Relaxed structures from a DFT study of these cases:
- solid Ta(C5Me5)(CH2tBu)2(NtBu) (CH2tBu has SMILES CC(C)(C)[CH2-]); molecular crystal, 4 formula units per primitive cell
- gaseous Ta(C5Me5)(CH2tBu)2(NtBu) (CH2tBu has SMILES CC(C)(C)[CH2-]); 4 formula units per primitive cell

They can include metastable forms, forms that only their symmetry keeps from distorting, and reference structures, such as a clean host or a free molecule. Many lattices were held, and may come from another functional.

The crystal (TaC24H46N), relaxed in rev-vdW-DF2 with the lattice free:
{"group": "P2_1/c", "cell": {"a": 9.009, "b": 16.088, "c": 16.674, "beta": 99.32}, "sites": [["C", "4e", 0.0362, 0.6634, 0.8994], ["C", "4e", 0.0553, 0.7475, 0.4333], ["C", "4e", 0.059, 0.6095, 0.1343], ["C", "4e", 0.0825, 0.6482, 0.6801], ["C", "4e", 0.0857, 0.6874, 0.366], ["C", "4e", 0.0923, 0.2214, 0.0381], ["C", "4e", 0.1261, 0.5373, 0.5812], ["C", "4e", 0.1958, 0.5846, 0.6578], ["C", "4e", 0.225, 0.5841, 0.1471], ["C", "4e", 0.2319, 0.5218, 0.728], ["C", "4e", 0.2546, 0.5323, 0.074], ["C", "4e", 0.2569, 0.5291, 0.2236], ["C", "4e", 0.2795, 0.2491, 0.3055], ["C", "4e", 0.3279, 0.6619, 0.1582], ["C", "4e", 0.3408, 0.0887, 0.9171], ["C", "4e", 0.3432, 0.6262, 0.6423], ["C", "4e", 0.3576, 0.2478, 0.8919], ["C", "4e", 0.3701, 0.0935, 0.4187], ["C", "4e", 0.3927, 0.1749, 0.9398], ["C", "4e", 0.4067, 0.1819, 0.4413], ["C", "4e", 0.4676, 0.1998, 0.0185], ["C", "4e", 0.4724, 0.6585, 0.907], ["C", "4e", 0.4757, 0.2113, 0.5197], ["C", "4e", 0.4905, 0.6425, 0.4104], ["H", "4e", 0.0097, 0.6204, 0.9464], ["H", "4e", 0.0118, 0.1848, 0.1834], ["H", "4e", 0.0135, 0.0539, 0.3761], ["H", "4e", 0.0183, 0.5083, 0.589], ["H", "4e", 0.0192, 0.1168, 0.8059], ["H", "4e", 0.0313, 0.6421, 0.1882], ["H", "4e", 0.0325, 0.6513, 0.0816], ["H", "4e", 0.0487, 0.6922, 0.6298], ["H", "4e", 0.0562, 0.1607, 0.6528], ["H", "4e", 0.0856, 0.1569, 0.0157], ["H", "4e", 0.1062, 0.5795, 0.5286], ["H", "4e", 0.1071, 0.6242, 0.3907], ["H", "4e", 0.1181, 0.238, 0.489], ["H", "4e", 0.1297, 0.0117, 0.2389], ["H", "4e", 0.131, 0.6842, 0.7344], ["H", "4e", 0.1399, 0.6417, 0.879], ["H", "4e", 0.1572, 0.2404, 0.3025], ["H", "4e", 0.1765, 0.0211, 0.564], ["H", "4e", 0.1842, 0.0266, 0.7169], ["H", "4e", 0.1848, 0.7074, 0.3401], ["H", "4e", 0.1868, 0.2256, 0.0892], ["H", "4e", 0.2018, 0.0128, 0.0672], ["H", "4e", 0.2251, 0.0797, 0.9297], ["H", "4e", 0.2357, 0.5632, 0.278], ["H", "4e", 0.2397, 0.5701, 0.0182], ["H", "4e", 0.251, 0.0808, 0.4223], ["H", "4e", 0.2805, 0.5533, 0.785], ["H", "4e", 0.282, 0.7053, 0.2008], ["H", "4e", 0.2956, 0.1929, 0.7727], ["H", "4e", 0.3142, 0.0248, 0.2141], ["H", "4e", 0.3203, 0.197, 0.2719], ["H", "4e", 0.339, 0.0753, 0.8523], ["H", "4e", 0.3696, 0.5072, 0.0845], ["H", "4e", 0.3753, 0.5082, 0.2343], ["H", "4e", 0.3865, 0.0788, 0.3562], ["H", "4e", 0.3893, 0.6913, 0.8624], ["H", "4e", 0.4078, 0.1121, 0.1052], ["H", "4e", 0.4087, 0.6473, 0.7017], ["H", "4e", 0.4124, 0.0418, 0.9526], ["H", "4e", 0.413, 0.5928, 0.4226], ["H", "4e", 0.4132, 0.5763, 0.6225], ["H", "4e", 0.4199, 0.6002, 0.9228], ["H", "4e", 0.4317, 0.1416, 0.6237], ["H", "4e", 0.4362, 0.676, 0.3561], ["H", "4e", 0.4382, 0.0502, 0.4602], ["H", "4e", 0.4399, 0.6434, 0.1911], ["N", "4e", 0.1795, 0.7442, 0.5001], ["Ta", "4e", 0.355, 0.7405, 0.5696]]}

A free molecule (24 C, 46 H, 1 N and 1 Ta atoms), relaxed in rev-vdW-DF2:
72
pbc="F F F"
H -0.871 -1.25 3.428
H -0.243 -2.731 2.663
H -1.857 -2.736 3.425
H -2.7 -2.73 -0.216
H -2.806 -3.65 1.308
H -1.25 -3.543 0.433
H -3.573 -0.604 0.867
H -2.855 -0.025 2.394
H -3.797 -1.541 2.371
H -0.739 2.159 3.844
H 0.845 1.555 3.288
H -0.646 0.73 2.771
H -0.089 4.448 2.958
H 0.327 4.657 1.236
H 1.453 3.81 2.329
H -2.292 3.31 2.318
H -2.285 1.956 1.152
H -1.879 3.61 0.614
H 0.99 -2.933 0.94
H 2.457 -3.548 1.761
H 2.337 -3.599 -0.018
H 4.711 -0.765 0.504
H 4.695 -2.318 1.38
H 4.43 -2.286 -0.385
H 1.406 -0.734 2.307
H 2.924 0.168 2.046
H 2.949 -1.37 2.944
H 1.259 2.792 -3.987
H 2.432 1.966 -2.94
H 1.317 3.173 -2.257
H -1.928 3.182 -3.096
H -0.94 3.548 -1.669
H -2.506 2.73 -1.478
H 1.746 -0.571 -4.687
H 1.818 -1.83 -3.439
H 2.732 -0.32 -3.231
H -3.436 0.66 -1.184
H -3.252 -1.052 -1.608
H -3.626 0.141 -2.873
H -1.795 -2.59 -2.293
H -0.05 -2.88 -2.384
H -0.965 -2.515 -3.863
H 0.59 2.767 -0.211
H 1.439 1.669 0.872
H 2.204 -1.536 -1.295
H 2.728 0.016 -0.679
N -0.885 -0.903 0.727
C -1.149 -2.132 2.833
C -2.16 -2.989 0.707
C -3.086 -0.922 1.801
C -0.205 1.712 2.989
C 0.388 3.962 2.09
C -1.775 2.889 1.44
C 2.086 -3.003 0.877
C 4.223 -1.753 0.558
C 2.48 -0.842 2.096
C 1.401 2.35 -2.984
C -1.611 2.796 -2.11
C 1.784 -0.742 -3.597
C -3.045 -0.028 -1.948
C -0.872 -2.268 -2.79
C -1.8 -1.717 1.498
C -0.296 2.622 1.759
C 2.707 -1.603 0.783
C 0.411 1.978 0.543
C 2.088 -0.864 -0.427
C 0.397 1.271 -2.725
C -0.942 1.468 -2.274
C 0.589 -0.122 -2.944
C -1.584 0.19 -2.202
C -0.627 -0.8 -2.605
Ta 0.076 0.059 -0.455

A free molecule (24 C, 46 H, 1 N and 1 Ta atoms), relaxed in rev-vdW-DF2:
72
pbc="F F F"
H -0.416 2.899 -2.465
H 0.379 3.728 -1.101
H -1.171 4.341 -1.731
H -2.068 2.652 1.538
H -2.041 4.221 0.683
H -0.516 3.481 1.245
H -3.35 1.607 -0.448
H -2.674 1.744 -2.09
H -3.303 3.194 -1.262
H -3.866 -0.221 2.373
H -3.475 -1.11 0.875
H -2.746 0.486 1.171
H -3.164 -2.262 3.704
H -1.514 -2.92 3.534
H -2.696 -3.128 2.216
H -2.173 0.013 4.213
H -1.058 0.796 3.056
H -0.52 -0.615 4.012
H -0.809 0.813 -3.011
H -1.517 -0.031 -4.422
H 0.253 0.024 -4.205
H -0.606 -3.505 -3.253
H -1.356 -2.575 -4.579
H 0.407 -2.492 -4.315
H -2.321 -0.649 -1.49
H -2.203 -2.427 -1.602
H -2.942 -1.501 -2.931
H 4.258 -2.656 -0.066
H 2.999 -2.597 -1.317
H 2.627 -3.26 0.287
H 3.291 -1.792 3.194
H 2.006 -2.729 2.409
H 1.587 -1.377 3.479
H 2.783 0.96 -2.518
H 3.422 -0.697 -2.457
H 4.418 0.658 -1.893
H 1.342 0.854 3.603
H 1.159 2.301 2.594
H 2.753 1.874 3.252
H 1.907 3.261 0.566
H 2.456 2.842 -1.072
H 3.633 2.982 0.252
H -0.062 -2.154 1.798
H -1.197 -1.913 0.472
H 1.329 -1.261 -2.376
H 0.442 -2.367 -1.349
N -0.655 1.282 -0.319
C -0.592 3.428 -1.517
C -1.508 3.266 0.817
C -2.758 2.247 -1.116
C -3.061 -0.448 1.654
C -2.339 -2.43 2.991
C -1.375 -0.173 3.474
C -0.709 -0.061 -3.671
C -0.569 -2.551 -3.806
C -2.136 -1.488 -2.178
C 3.183 -2.47 -0.24
C 2.299 -1.713 2.713
C 3.388 0.261 -1.92
C 1.825 1.455 2.823
C 2.613 2.641 -0.004
C -1.359 2.529 -0.528
C -1.87 -1.105 2.359
C -0.763 -1.357 -2.852
C -0.734 -1.396 1.353
C 0.383 -1.353 -1.813
C 2.794 -1.104 0.236
C 2.36 -0.771 1.552
C 2.858 0.105 -0.527
C 2.139 0.643 1.602
C 2.465 1.186 0.319
Ta 0.432 -0.115 0.022
